Relaxed structures from a DFT study of an O vacancy near the interface of amorphous SiO2 on amorphous InGaZnO4 (model 2)

They can include metastable forms and reference structures, such as a clean host or a free molecule. Learned potentials proposed many of the starting structures, and made any amorphous part.

A reaction's end (Ga20H2In20O150Si35Zn20), relaxed in r2SCAN:
247
Lattice="11 0 0 0 11 0 0 0 26.7144" pbc="T T T"
O 6.981 1.407 0.11
In 8.398 5.736 0.079
In 0.01 9.02 0.081
O 3.54 9.059 0.135
Zn 9.012 1.134 0.229
O 7.249 3.907 0.501
Zn 10.719 3.491 0.624
O 6.731 6.885 0.739
O 6.819 9.463 0.91
Zn 5.901 0.146 0.982
O 9.75 10.53 0.99
Ga 2.554 10.518 1.106
Zn 2.687 7.571 1.245
O 9.758 7.804 1.315
Zn 2.343 2.546 1.734
O 3.974 6.242 1.686
O 4.237 0.038 1.8
O 9.519 2.385 1.776
O 1.461 9.166 1.813
O 1.006 4.065 2.021
O 9.071 5.308 2.083
O 1.625 0.84 2.156
In 8.506 9.217 2.279
Zn 10.56 0.724 2.447
Zn 10.717 6.53 2.355
In 7.885 3.422 2.578
In 5.733 6.659 2.593
O 3.542 3.329 2.946
O 1.498 6.827 2.94
In 2.851 5.244 3.191
O 6.594 1.988 3.355
O 7.477 7.631 3.46
Ga 4.563 10.259 3.475
O 8.937 10.817 3.54
O 6.749 5.058 3.639
Ga 1.627 8.581 3.644
O 3.531 8.752 3.711
In 0.064 3.614 3.817
Ga 8.493 5.967 3.833
O 6.364 10.181 3.763
Zn 4.811 2.393 4.017
O 0.158 1.636 4.242
Zn 1.912 0.824 4.27
Ga 7.356 0.663 4.432
O 9.136 4.058 4.397
O 4.439 6.26 4.415
O 10.076 6.711 4.415
O 3.854 0.626 4.494
O 0.91 10.01 4.615
O 1.544 4.643 5.078
Zn 6.88 8.674 5.122
Zn 10.079 0.096 5.154
Ga 5.726 5.141 5.331
Ga 3.715 7.716 5.458
O 1.785 7.778 5.546
O 8.623 1.345 5.649
O 4.557 3.646 5.585
O 5.024 9.016 5.967
Ga 2.762 3.619 6.137
In 0.239 6.336 6.128
O 6.639 6.733 6.127
O 8.306 9.568 6.097
O 6.168 0.968 6.236
O 2.353 1.802 6.28
In 9.023 3.25 6.414
O 7.03 4.225 6.411
In 4.295 0.078 6.518
Ga 1.08 9.482 6.464
O 10.979 10.976 6.93
O 3.969 6.674 7.03
O 9.539 5.312 7.116
Zn 7.851 0.39 7.291
Zn 6.143 2.688 7.276
Ga 7.723 5.795 7.329
O 2.681 9.887 7.262
Ga 0.881 1.489 7.416
O 10.88 3.027 7.411
O 10.858 8.322 7.442
Zn 5.557 7.751 7.497
Ga 9.036 8.839 7.582
O 2.799 4.119 7.896
O 8.037 2.276 8.13
O 1.054 6.098 8.184
Ga 2.958 5.958 8.363
O 8.185 7.404 8.36
O 4.404 0.629 8.59
Zn 10.988 4.508 8.674
O 8.361 10.13 8.784
Zn 3.326 2.511 8.87
O 5.39 3.071 9.007
O 1.652 1.442 9.091
O 7.176 5.246 9.075
O 5.401 8.751 9.054
Ga 0.646 7.823 9.23
In 3.518 9.725 9.178
O 2.558 7.753 9.542
Ga 8.591 2.71 9.809
O 4.152 5.763 9.81
Ga 8.694 6.183 9.826
Ga 5.636 4.652 9.926
O 0.498 9.586 10.033
Zn 9.825 10.576 10.013
O 9.482 4.394 10.146
O 9.946 1.512 10.178
O 10.307 7.083 10.238
In 7.015 8.954 10.305
In 5.257 1.348 10.433
Ga 0.68 1.999 10.525
O 1.029 3.82 10.832
O 3.673 2.651 10.852
O 7.342 2.174 11.093
Ga 3.679 7.093 11.127
O 3.476 10.611 11.063
O 7.86 7.128 11.192
O 6.09 10.636 11.316
O 8.724 9.746 11.52
Ga 2.725 3.928 11.665
O 5.883 4.755 11.76
In 1.551 10.125 11.752
Zn 10.572 4.686 11.912
O 5.285 7.88 11.86
O 0.902 1.114 12.109
O 2.966 5.701 12.233
In 9.634 7.955 12.262
O 2.691 8.281 12.27
In 7.65 0.424 12.417
Zn 6.91 3.404 12.67
In 6.657 6.432 12.791
In 4.384 9.66 12.754
O 10.759 6.312 12.851
Zn 1.441 7.075 13.176
O 0.291 9.066 13.315
O 2.567 3.444 13.437
O 6.203 1.826 13.465
O 8.054 4.757 13.535
O 10.319 3.486 13.607
O 8.992 0.739 13.846
O 8.135 7.597 13.848
O 2.432 10.485 13.814
In 0.928 2.121 13.899
O 5.567 10.48 14.208
In 3.436 5.113 14.268
O 5.233 6.278 14.43
Si 1.126 9.859 14.504
Si 9.155 4.124 14.577
Si 5.609 1.005 14.743
O 0.16 0.083 15.005
Si 9.517 -0.001 15.149
O 2.13 6.529 15.069
O 4.162 1.605 15.175
O 8.946 9.515 15.343
O 8.287 3.048 15.431
Si 8.138 8.129 15.377
O 1.633 2.484 15.74
O 9.833 5.048 15.745
O 3.969 8.243 15.732
Si 5.263 7.271 15.752
O 6.571 8.181 15.819
O 1.396 8.927 15.788
O 6.588 1.166 16.041
Si 3.168 2.446 16.113
Si 2.451 7.752 16.109
O 3.848 4.032 16.165
O 9.18 0.809 16.497
Si 7.973 1.877 16.493
O 8.841 7.259 16.526
O 5.098 6.241 16.991
Si 9.395 5.858 17.088
Si 4.644 4.763 17.442
O 3.231 1.946 17.631
O 2.387 7.412 17.672
O 5.917 3.89 17.816
O 8.237 5.083 17.913
O 7.968 2.438 18.006
O 10.578 6.172 18.144
O 0.783 0.799 18.412
Si 7.386 3.85 18.505
O 3.668 4.84 18.698
Si 2.128 1.698 18.775
O 1.535 3.102 19.311
Si 2.148 7.724 19.269
O 10.021 9.808 19.308
O 2.482 9.29 19.537
Si 10.868 0.182 19.607
Si 0.088 6.61 19.644
O 3.045 0.879 19.833
O 7.306 3.893 20.112
O 3.291 6.964 20.139
Si 3.785 5.444 20.208
O 9.808 1.195 20.324
O 9.934 7.478 20.434
O 0.362 5.198 20.462
Si 9.426 9.003 20.633
Si 2.481 10.546 20.563
Si 1.373 3.94 20.682
O 5.29 5.423 20.733
O 0.931 10.889 20.818
O 7.819 9.003 20.971
O 2.816 4.54 21.128
Si 6.469 4.514 21.354
Si 9.363 0.634 21.792
O 0.961 2.852 21.798
O 7.748 0.511 21.903
O 9.859 10.037 21.872
O 3.25 10.407 21.942
O 5.797 3.329 22.223
O 7.392 5.47 22.238
O 1.192 8.207 22.224
Si 7.293 9.959 22.215
O 5.703 9.791 22.305
H 0.708 8.866 22.738
H 1.152 7.413 22.772
O 9.994 1.564 22.948
Si 4.454 10.563 22.975
Si 0.447 2.253 23.192
O 4.922 1.08 23.28
O 9.664 4.966 23.4
O 8.867 7.379 23.37
Si 8.301 5.857 23.51
Si 5.292 2.618 23.566
O 7.884 9.702 23.714
O 1.343 1.174 24.029
O 3.922 3.293 24.171
O 0.518 3.468 24.249
O 0.975 6.003 24.286
Si 8.905 8.636 24.391
O 3.942 9.912 24.359
Si 10.811 4.878 24.51
O 6.447 2.803 24.709
O 3.243 7.34 24.818
O 10.362 9.117 24.827
O 7.582 5.612 24.905
Si 2.094 6.359 25.417
Si 4.03 8.661 25.368
O 5.61 8.31 25.458
Si 1.192 1.246 25.658
Si 3.462 3.481 25.706
O 8.195 8.164 25.799
O 2.779 4.933 25.91
O 10.259 4.903 26.053
O 10.775 1.817 26.195
O 2.37 2.337 26.253
Si 6.372 2.871 26.334
O 1.529 10.789 26.268
O 4.767 3.137 26.647
O 1.327 7.127 26.611
Si 6.766 8.235 26.552

A reaction's end (Ga20H2In20O150Si35Zn20), relaxed in r2SCAN:
247
Lattice="11 0 0 0 11 0 0 0 26.7144" pbc="T T T"
In 8.42 5.764 0.099
In 0.011 9.005 0.066
O 3.533 9.03 0.124
Zn 9.04 1.136 0.241
O 7.006 1.434 0.154
Zn 10.743 3.488 0.625
O 7.26 3.94 0.557
O 6.735 6.897 0.748
O 6.812 9.471 0.897
Zn 5.916 0.163 0.997
O 9.762 10.52 0.993
Ga 2.561 10.492 1.106
Zn 2.677 7.539 1.228
O 9.743 7.784 1.29
Zn 2.37 2.523 1.732
O 3.971 6.221 1.683
O 4.243 0.018 1.794
O 9.549 2.387 1.795
O 1.459 9.145 1.807
O 1.035 4.048 2.021
O 9.094 5.309 2.104
O 1.639 0.821 2.159
In 8.5 9.211 2.263
Zn 10.577 0.705 2.449
Zn 10.715 6.538 2.36
In 7.906 3.419 2.597
In 5.731 6.644 2.588
O 1.496 6.812 2.941
O 3.553 3.311 2.959
In 2.847 5.224 3.183
O 6.607 1.982 3.358
O 7.476 7.629 3.455
Ga 4.567 10.245 3.471
O 8.942 10.804 3.536
O 6.759 5.055 3.643
Ga 1.633 8.568 3.638
O 3.537 8.738 3.707
In 0.066 3.594 3.799
Ga 8.497 5.973 3.839
O 6.369 10.174 3.755
Zn 4.825 2.38 4.025
O 0.167 1.621 4.247
Zn 1.921 0.811 4.266
Ga 7.366 0.651 4.428
O 9.152 4.057 4.407
O 4.438 6.244 4.412
O 10.07 6.731 4.428
O 3.862 0.614 4.49
O 0.917 9.997 4.61
Zn 10.083 0.083 5.15
O 1.543 4.63 5.073
Zn 6.885 8.668 5.113
Ga 5.73 5.133 5.326
Ga 3.72 7.704 5.453
O 1.792 7.766 5.545
O 8.629 1.336 5.648
O 4.567 3.633 5.596
O 5.028 9.007 5.96
Ga 2.764 3.608 6.127
In 0.244 6.326 6.122
O 6.643 6.727 6.118
O 8.306 9.568 6.091
O 6.169 0.961 6.231
O 2.361 1.791 6.28
In 9.028 3.24 6.414
O 7.039 4.219 6.404
In 4.299 0.07 6.513
Ga 1.087 9.472 6.458
O 10.983 10.964 6.925
O 3.974 6.669 7.032
O 9.546 5.303 7.12
Zn 7.848 0.388 7.287
Zn 6.136 2.688 7.262
Ga 7.729 5.79 7.316
O 2.685 9.881 7.258
Ga 0.884 1.479 7.409
O 10.883 3.017 7.414
O 10.863 8.318 7.439
Zn 5.565 7.746 7.489
Ga 9.043 8.838 7.572
O 2.793 4.112 7.886
O 8.029 2.273 8.127
O 1.057 6.097 8.183
O 8.194 7.401 8.342
Ga 2.957 5.948 8.354
O 4.407 0.626 8.585
Zn 10.986 4.506 8.666
O 8.361 10.127 8.777
Zn 3.322 2.505 8.859
O 5.383 3.071 8.994
O 5.405 8.748 9.045
O 1.65 1.432 9.088
O 7.166 5.252 9.061
Ga 0.645 7.822 9.225
In 3.526 9.721 9.172
O 2.555 7.761 9.549
Ga 8.58 2.713 9.805
O 4.13 5.754 9.814
Ga 8.69 6.185 9.809
Ga 5.626 4.655 9.909
O 0.48 9.581 10.033
Zn 9.819 10.588 10.009
O 9.472 4.397 10.141
O 9.94 1.521 10.167
O 10.309 7.075 10.233
In 7.018 8.969 10.291
In 5.254 1.354 10.425
Ga 0.674 2.008 10.511
O 3.664 2.651 10.843
O 1.024 3.828 10.824
O 7.33 2.176 11.091
Ga 3.664 7.098 11.125
O 3.476 10.606 11.056
O 7.854 7.142 11.165
O 6.082 10.639 11.309
O 8.716 9.761 11.516
Ga 2.722 3.934 11.653
O 5.873 4.756 11.74
In 1.549 10.135 11.735
Zn 10.565 4.704 11.899
O 5.27 7.88 11.856
O 0.892 1.121 12.093
O 2.946 5.708 12.234
In 9.634 7.966 12.237
O 2.682 8.287 12.282
In 7.628 0.427 12.423
Zn 6.897 3.411 12.662
In 6.656 6.433 12.757
In 4.379 9.661 12.755
O 10.753 6.325 12.851
Zn 1.429 7.088 13.182
O 0.282 9.081 13.304
O 2.569 3.443 13.428
O 6.169 1.848 13.468
O 8.049 4.771 13.504
O 10.316 3.509 13.598
O 8.992 0.789 13.821
O 8.123 7.622 13.805
O 2.423 10.513 13.793
In 0.914 2.136 13.876
O 5.577 10.494 14.195
In 3.421 5.12 14.259
O 5.249 6.241 14.405
Si 1.116 9.886 14.48
Si 9.141 4.143 14.559
Si 5.597 1.014 14.746
O 0.147 0.1 14.99
Si 9.503 0.036 15.122
O 2.139 6.542 15.116
O 4.144 1.576 15.216
Si 8.129 8.158 15.33
O 8.905 9.561 15.293
O 8.262 3.065 15.401
O 4.007 8.27 15.603
O 1.611 2.484 15.724
O 9.796 5.067 15.734
Si 5.272 7.258 15.7
O 6.568 8.175 15.79
O 1.414 8.961 15.766
O 6.584 1.178 16.038
Si 3.142 2.452 16.11
O 3.834 4.032 16.138
Si 2.505 7.819 16.064
O 9.178 0.84 16.477
Si 7.966 1.904 16.478
O 8.85 7.305 16.472
O 5.049 6.253 16.957
Si 9.331 5.891 17.064
Si 4.616 4.766 17.421
O 3.167 2.017 17.653
O 2.567 7.641 17.664
O 5.872 3.881 17.82
O 8.124 5.132 17.835
O 7.966 2.476 17.988
O 10.448 6.2 18.16
O 0.797 0.795 18.384
Si 7.353 3.879 18.486
O 3.629 4.837 18.667
Si 2.019 1.845 18.766
H 1.439 5.984 19.182
Si 2.724 8.044 19.211
O 9.955 9.755 19.244
O 1.346 3.217 19.264
Si 10.919 0.047 19.531
O 3.251 9.554 19.474
Si 0.085 6.397 19.665
O 1.21 7.988 19.903
O 2.92 1.193 19.956
O 3.643 7.046 20.047
O 7.317 3.922 20.095
Si 3.738 5.437 20.174
H 0.959 8.838 20.341
O 10.025 1.111 20.366
O 9.934 7.396 20.429
O 1.097 10.46 20.546
Si 2.709 10.705 20.499
Si 9.398 8.903 20.581
Si 1.198 3.973 20.701
O 10.983 5.053 20.667
O 5.188 5.218 20.793
O 7.803 8.947 20.948
O 2.604 4.725 21.065
Si 6.465 4.445 21.374
O 7.842 0.453 21.82
Si 9.465 0.524 21.784
O 1.025 2.78 21.792
O 9.934 9.924 21.8
O 3.29 10.61 21.969
O 5.904 3.199 22.243
Si 7.308 9.936 22.174
O 7.319 5.455 22.272
O 5.71 9.824 22.265
O 10.067 1.448 22.957
Si 4.502 10.588 23.02
Si 0.485 2.216 23.194
O 9.593 4.918 23.434
O 8.849 7.353 23.375
O 5.041 1.039 23.459
Si 8.256 5.842 23.533
Si 5.377 2.603 23.631
O 7.903 9.692 23.669
O 1.409 1.178 24.046
O 3.989 3.29 24.18
O 0.484 3.444 24.228
O 0.935 5.972 24.282
O 3.923 9.849 24.32
Si 8.908 8.624 24.377
Si 10.776 4.853 24.504
O 6.52 2.854 24.764
O 3.223 7.313 24.796
O 10.348 9.126 24.832
O 7.551 5.636 24.944
Si 2.063 6.338 25.387
O 5.6 8.288 25.449
Si 4.017 8.621 25.358
Si 1.227 1.238 25.67
Si 3.49 3.484 25.708
O 8.18 8.183 25.786
O 2.776 4.921 25.887
O 10.245 4.876 26.059
O 10.81 1.808 26.209
O 2.408 2.329 26.26
O 1.549 10.776 26.27
Si 6.399 2.902 26.384
Si 6.758 8.237 26.544
O 1.318 7.109 26.596
O 4.788 3.155 26.667

A reaction's end (Ga20H2In20O150Si35Zn20), relaxed in r2SCAN:
247
Lattice="11 0 0 0 11 0 0 0 26.7144" pbc="T T T"
In 10.937 9.036 0.047
O 6.945 1.475 0.117
In 8.389 5.803 0.104
O 3.456 9.016 0.148
Zn 8.989 1.171 0.226
O 7.216 3.972 0.549
Zn 10.7 3.521 0.615
O 6.695 6.921 0.755
Zn 5.853 0.198 0.941
O 6.73 9.493 0.892
O 9.694 10.547 0.976
Ga 2.505 10.491 1.115
Zn 2.598 7.521 1.222
O 9.675 7.8 1.269
Zn 2.329 2.531 1.738
O 3.929 6.232 1.685
O 4.199 0.032 1.775
O 9.51 2.403 1.78
O 1.389 9.154 1.815
O 1.001 4.057 2.008
O 9.073 5.325 2.098
O 1.596 0.829 2.161
In 8.432 9.241 2.252
Zn 10.534 0.722 2.446
Zn 10.673 6.592 2.364
In 7.877 3.441 2.589
In 5.694 6.659 2.591
O 1.466 6.822 2.937
O 3.511 3.312 2.969
In 2.825 5.234 3.192
O 6.591 1.998 3.359
Ga 4.559 10.259 3.447
O 7.451 7.643 3.453
O 8.93 10.812 3.537
O 6.74 5.069 3.64
Ga 1.621 8.582 3.64
O 3.528 8.752 3.699
O 6.361 10.188 3.747
In 0.048 3.612 3.796
Ga 8.475 5.987 3.84
Zn 4.807 2.393 4.02
O 0.151 1.64 4.249
Zn 1.908 0.828 4.265
Ga 7.353 0.67 4.432
O 9.135 4.072 4.404
O 4.43 6.254 4.412
O 10.051 6.745 4.428
O 3.855 0.619 4.48
O 0.915 10.011 4.621
Zn 10.081 0.088 5.149
O 1.536 4.64 5.076
Zn 6.885 8.684 5.115
Ga 5.726 5.141 5.333
Ga 3.719 7.716 5.452
O 1.794 7.774 5.537
O 8.631 1.345 5.645
O 4.562 3.645 5.59
O 5.032 9.011 5.962
Ga 2.762 3.617 6.133
In 0.246 6.334 6.118
O 6.655 6.729 6.119
O 8.309 9.572 6.102
O 6.178 0.961 6.221
O 2.364 1.797 6.274
In 9.041 3.244 6.415
O 7.042 4.222 6.405
In 4.302 0.074 6.502
Ga 1.093 9.481 6.463
O 10.984 10.969 6.93
O 3.986 6.67 7.023
O 9.561 5.304 7.118
Zn 7.867 0.385 7.288
Zn 6.162 2.681 7.261
Ga 7.744 5.793 7.316
O 2.696 9.88 7.261
Ga 0.894 1.48 7.411
O 10.899 3.021 7.415
O 10.876 8.315 7.435
Zn 5.577 7.745 7.488
Ga 9.057 8.838 7.577
O 2.819 4.109 7.897
O 8.051 2.266 8.13
O 1.082 6.092 8.173
O 8.219 7.396 8.349
Ga 2.988 5.949 8.362
O 4.443 0.613 8.579
Zn 0.018 4.502 8.673
O 8.382 10.122 8.788
Zn 3.361 2.491 8.852
O 5.425 3.058 8.999
O 1.686 1.424 9.076
O 7.215 5.239 9.061
O 5.435 8.721 9.061
Ga 0.681 7.809 9.216
In 3.563 9.708 9.167
O 2.594 7.739 9.543
Ga 8.613 2.691 9.811
O 4.199 5.753 9.802
Ga 8.736 6.17 9.806
Ga 5.682 4.639 9.915
O 0.511 9.564 10.025
Zn 9.843 10.572 10.024
O 9.981 1.504 10.142
O 9.508 4.377 10.155
O 10.355 7.055 10.229
In 7.054 8.955 10.303
In 5.304 1.339 10.422
Ga 0.709 1.989 10.502
O 3.703 2.623 10.831
O 1.056 3.807 10.828
O 7.382 2.145 11.112
Ga 3.742 7.082 11.124
O 3.527 10.574 11.06
O 7.921 7.132 11.173
O 6.119 10.627 11.314
O 8.751 9.744 11.533
Ga 2.758 3.903 11.639
O 5.97 4.735 11.738
In 1.598 10.109 11.717
Zn 10.592 4.665 11.922
O 5.342 7.86 11.883
O 0.916 1.09 12.078
O 3.027 5.67 12.22
In 9.71 7.953 12.235
O 2.738 8.258 12.275
In 7.644 0.385 12.476
Zn 6.997 3.398 12.678
O 10.821 6.298 12.844
In 6.765 6.406 12.761
In 4.426 9.634 12.784
Zn 1.521 7.005 13.146
O 0.326 9.083 13.275
O 2.634 3.391 13.409
O 6.227 1.872 13.51
O 10.392 3.476 13.641
O 8.152 4.745 13.551
O 8.257 7.571 13.848
O 2.461 10.518 13.775
O 9.012 0.737 13.88
In 0.984 2.086 13.866
In 3.546 5.036 14.227
O 5.692 10.496 14.172
O 5.396 6.119 14.384
Si 1.163 9.862 14.46
Si 9.235 4.112 14.619
Si 5.666 1.006 14.768
O 0.195 0.054 15.025
O 2.264 6.478 15.045
Si 9.551 0.003 15.183
O 4.188 1.501 15.227
Si 8.269 8.085 15.383
O 4.154 8.221 15.363
O 8.988 9.517 15.377
O 8.335 3.056 15.468
Si 5.386 7.187 15.636
O 1.655 2.433 15.716
O 1.53 8.895 15.694
O 9.921 5.004 15.822
O 6.701 8.059 15.826
Si 2.67 7.787 15.929
O 6.63 1.18 16.077
Si 3.179 2.372 16.122
O 3.881 3.947 16.133
O 9.217 0.82 16.533
Si 8.013 1.895 16.538
O 9.027 7.258 16.536
O 5.08 6.211 16.891
Si 9.481 5.841 17.151
Si 4.627 4.748 17.39
O 2.905 7.623 17.5
O 3.163 1.879 17.65
O 5.911 3.919 17.817
O 8.249 5.119 17.931
O 7.975 2.484 18.049
O 10.607 6.12 18.309
O 0.788 0.571 18.358
Si 7.369 3.901 18.525
O 3.581 4.829 18.591
Si 1.976 1.662 18.723
H 1.173 8.418 18.912
Si 2.596 8.155 19.005
O 1.255 3.049 19.143
O 9.879 9.584 19.249
O 3.305 9.536 19.518
Si 10.912 10.836 19.536
O 2.833 1.108 19.98
Si 10.578 6.264 19.954
O 3.261 7.032 19.973
O 7.201 4.019 20.123
Si 3.563 5.462 20.085
O 10.008 0.959 20.308
O 9.328 7.24 20.344
O 10.721 4.724 20.509
Si 2.633 10.61 20.542
Si 1.054 3.78 20.571
Si 9.173 8.848 20.567
O 1.047 10.311 20.58
O 0.76 7.069 20.724
O 4.987 5.288 20.797
O 2.357 4.723 20.881
O 7.591 9.035 20.929
H 1.334 6.561 21.302
Si 6.296 4.533 21.374
Si 9.416 0.451 21.738
O 1 2.656 21.728
O 7.791 0.504 21.803
O 9.782 9.821 21.787
O 3.162 10.604 22.042
O 5.755 3.267 22.227
Si 7.19 10.021 22.184
O 7.146 5.531 22.297
O 5.6 9.922 22.31
O 10.051 1.351 22.913
Si 4.382 10.65 23.07
Si 0.436 2.162 23.151
O 8.71 7.426 23.345
O 9.495 5.014 23.377
O 4.9 1.118 23.487
Si 8.137 5.909 23.526
Si 5.267 2.674 23.63
O 7.8 9.77 23.677
O 1.385 1.204 24.06
O 0.347 3.449 24.102
O 3.896 3.384 24.19
O 0.868 5.963 24.249
Si 10.68 4.861 24.444
Si 8.81 8.689 24.359
O 3.866 9.912 24.399
O 6.432 2.922 24.743
O 3.123 7.35 24.781
O 10.263 9.16 24.812
O 7.49 5.681 24.959
Si 1.969 6.363 25.373
Si 3.938 8.635 25.375
O 5.512 8.266 25.46
Si 1.182 1.263 25.678
Si 3.419 3.537 25.727
O 8.101 8.234 25.773
O 2.683 4.963 25.913
O 10.172 4.865 26.006
O 10.761 1.844 26.188
O 2.352 2.364 26.268
O 1.491 10.799 26.281
Si 6.341 2.953 26.368
Si 6.685 8.253 26.542
O 1.22 7.136 26.579
O 4.729 3.209 26.668

A reaction's end (Ga20H2In20O150Si35Zn20), relaxed in r2SCAN:
247
Lattice="11 0 0 0 11 0 0 0 26.7144" pbc="T T T"
O 6.982 1.408 0.11
In 8.398 5.737 0.08
In 0.01 9.02 0.081
O 3.54 9.059 0.135
Zn 9.013 1.135 0.229
O 7.25 3.908 0.502
Zn 10.721 3.492 0.623
O 6.731 6.886 0.74
O 6.819 9.464 0.91
Zn 5.901 0.147 0.981
O 9.75 10.531 0.99
Ga 2.554 10.518 1.106
Zn 2.687 7.571 1.245
O 9.758 7.805 1.316
Zn 2.345 2.546 1.734
O 3.974 6.242 1.686
O 4.237 0.038 1.8
O 9.521 2.387 1.777
O 1.462 9.166 1.813
O 1.007 4.066 2.021
O 9.071 5.309 2.083
O 1.626 0.84 2.156
In 8.505 9.218 2.279
Zn 10.56 0.725 2.447
Zn 10.717 6.53 2.356
In 7.886 3.423 2.578
In 5.732 6.659 2.593
O 3.542 3.329 2.947
O 1.498 6.827 2.941
In 2.85 5.244 3.191
O 6.595 1.988 3.356
O 7.477 7.631 3.461
Ga 4.563 10.259 3.475
O 8.938 10.818 3.54
O 6.749 5.058 3.64
Ga 1.627 8.582 3.644
O 3.532 8.752 3.712
In 0.064 3.614 3.815
Ga 8.493 5.967 3.833
O 6.365 10.181 3.763
Zn 4.811 2.393 4.018
O 0.158 1.636 4.243
Zn 1.913 0.824 4.27
Ga 7.356 0.663 4.433
O 9.136 4.058 4.397
O 4.439 6.26 4.415
O 10.076 6.712 4.415
O 3.855 0.626 4.494
O 0.91 10.01 4.616
O 1.544 4.643 5.078
Zn 6.88 8.674 5.122
Zn 10.08 0.097 5.154
Ga 5.726 5.141 5.331
Ga 3.715 7.716 5.458
O 1.786 7.778 5.546
O 8.624 1.345 5.65
O 4.558 3.645 5.586
O 5.024 9.016 5.967
Ga 2.762 3.619 6.137
In 0.24 6.336 6.128
O 6.639 6.733 6.127
O 8.306 9.568 6.098
O 6.168 0.968 6.236
O 2.353 1.802 6.281
In 9.023 3.25 6.414
O 7.03 4.225 6.411
In 4.295 0.078 6.519
Ga 1.08 9.482 6.464
O 10.979 10.976 6.93
O 3.969 6.674 7.03
O 9.539 5.312 7.117
Zn 7.851 0.39 7.291
Zn 6.142 2.688 7.276
Ga 7.723 5.796 7.329
O 2.681 9.887 7.262
Ga 0.881 1.489 7.416
O 10.881 3.027 7.411
O 10.858 8.322 7.442
Zn 5.556 7.752 7.497
Ga 9.036 8.839 7.582
O 2.798 4.119 7.896
O 8.036 2.276 8.13
O 1.054 6.098 8.184
Ga 2.958 5.958 8.363
O 8.185 7.404 8.36
O 4.404 0.629 8.59
Zn 10.989 4.508 8.674
O 8.361 10.13 8.785
Zn 3.326 2.512 8.871
O 5.39 3.071 9.007
O 1.652 1.441 9.091
O 7.176 5.246 9.075
O 5.401 8.752 9.054
Ga 0.646 7.823 9.23
In 3.518 9.725 9.178
O 2.558 7.753 9.542
Ga 8.591 2.71 9.809
O 4.152 5.763 9.81
Ga 8.694 6.183 9.826
Ga 5.636 4.652 9.926
O 0.497 9.586 10.033
Zn 9.825 10.576 10.013
O 9.482 4.394 10.146
O 9.946 1.512 10.177
O 10.307 7.084 10.238
In 7.015 8.953 10.306
In 5.258 1.349 10.433
Ga 0.68 1.999 10.525
O 1.029 3.82 10.832
O 3.673 2.652 10.852
O 7.342 2.174 11.093
Ga 3.679 7.093 11.127
O 3.476 10.611 11.063
O 7.86 7.128 11.192
O 6.09 10.636 11.315
O 8.723 9.746 11.52
Ga 2.725 3.928 11.665
O 5.883 4.756 11.76
In 1.55 10.125 11.753
Zn 10.572 4.686 11.912
O 5.286 7.88 11.86
O 0.902 1.114 12.109
O 2.967 5.701 12.233
In 9.634 7.955 12.262
O 2.691 8.281 12.27
In 7.649 0.423 12.418
Zn 6.91 3.404 12.67
In 6.657 6.432 12.791
In 4.384 9.66 12.754
O 10.759 6.312 12.85
Zn 1.441 7.075 13.177
O 0.291 9.066 13.315
O 2.566 3.445 13.438
O 6.203 1.826 13.465
O 8.053 4.757 13.535
O 10.319 3.485 13.606
O 8.992 0.739 13.846
O 8.135 7.598 13.848
O 2.431 10.485 13.814
In 0.927 2.121 13.9
O 5.567 10.48 14.208
In 3.436 5.114 14.268
O 5.232 6.279 14.43
Si 1.125 9.859 14.505
Si 9.155 4.124 14.577
Si 5.609 1.005 14.743
O 0.16 0.083 15.006
Si 9.517 -0.001 15.149
O 2.13 6.53 15.07
O 4.162 1.606 15.175
O 8.947 9.515 15.343
O 8.287 3.048 15.431
Si 8.138 8.129 15.377
O 1.633 2.484 15.74
O 9.833 5.048 15.745
O 3.969 8.244 15.732
Si 5.263 7.271 15.752
O 6.57 8.182 15.819
O 1.395 8.927 15.789
O 6.588 1.166 16.041
Si 3.168 2.446 16.113
Si 2.451 7.753 16.109
O 3.847 4.033 16.165
O 9.18 0.809 16.497
Si 7.973 1.877 16.493
O 8.841 7.259 16.526
O 5.098 6.241 16.991
Si 9.396 5.857 17.088
Si 4.644 4.763 17.443
O 3.231 1.946 17.631
O 2.387 7.413 17.672
O 5.918 3.89 17.814
O 8.238 5.082 17.913
O 7.968 2.438 18.007
O 10.579 6.172 18.143
O 0.783 0.798 18.413
Si 7.386 3.85 18.505
O 3.669 4.84 18.699
Si 2.128 1.698 18.775
O 1.535 3.102 19.311
Si 2.147 7.724 19.27
O 10.021 9.808 19.308
O 2.482 9.29 19.538
Si 10.868 0.181 19.608
Si 0.088 6.609 19.644
O 3.045 0.879 19.833
O 7.304 3.894 20.111
O 3.289 6.963 20.14
Si 3.784 5.444 20.209
O 9.809 1.194 20.325
O 9.932 7.477 20.433
O 0.361 5.197 20.462
Si 9.425 9.002 20.633
Si 2.482 10.546 20.563
Si 1.372 3.94 20.682
O 5.289 5.424 20.736
O 0.931 10.888 20.818
O 7.819 9.003 20.971
O 2.815 4.54 21.129
Si 6.468 4.514 21.354
Si 9.363 0.633 21.793
O 0.96 2.851 21.797
O 7.749 0.51 21.904
O 9.859 10.034 21.873
O 3.25 10.408 21.942
O 5.796 3.328 22.223
O 7.393 5.469 22.238
O 1.193 8.202 22.216
Si 7.292 9.958 22.215
O 5.703 9.791 22.306
H 0.703 8.863 22.722
H 1.154 7.413 22.771
O 9.995 1.562 22.949
Si 4.454 10.564 22.976
Si 0.448 2.252 23.192
O 4.923 1.079 23.283
O 9.664 4.966 23.401
O 8.867 7.379 23.37
Si 8.301 5.856 23.51
Si 5.293 2.618 23.567
O 7.884 9.701 23.715
O 1.344 1.174 24.029
O 3.923 3.293 24.171
O 0.518 3.468 24.248
O 0.975 6.003 24.286
Si 8.905 8.636 24.391
O 3.942 9.912 24.359
Si 10.811 4.878 24.51
O 6.447 2.804 24.709
O 3.243 7.34 24.818
O 10.362 9.117 24.827
O 7.582 5.612 24.906
Si 2.094 6.359 25.417
Si 4.03 8.66 25.368
O 5.611 8.31 25.458
Si 1.193 1.246 25.659
Si 3.462 3.481 25.706
O 8.195 8.164 25.799
O 2.779 4.933 25.911
O 10.259 4.903 26.054
O 10.776 1.817 26.196
O 2.371 2.338 26.253
Si 6.372 2.872 26.334
O 1.529 10.789 26.268
O 4.768 3.138 26.647
O 1.327 7.128 26.61
Si 6.766 8.235 26.552
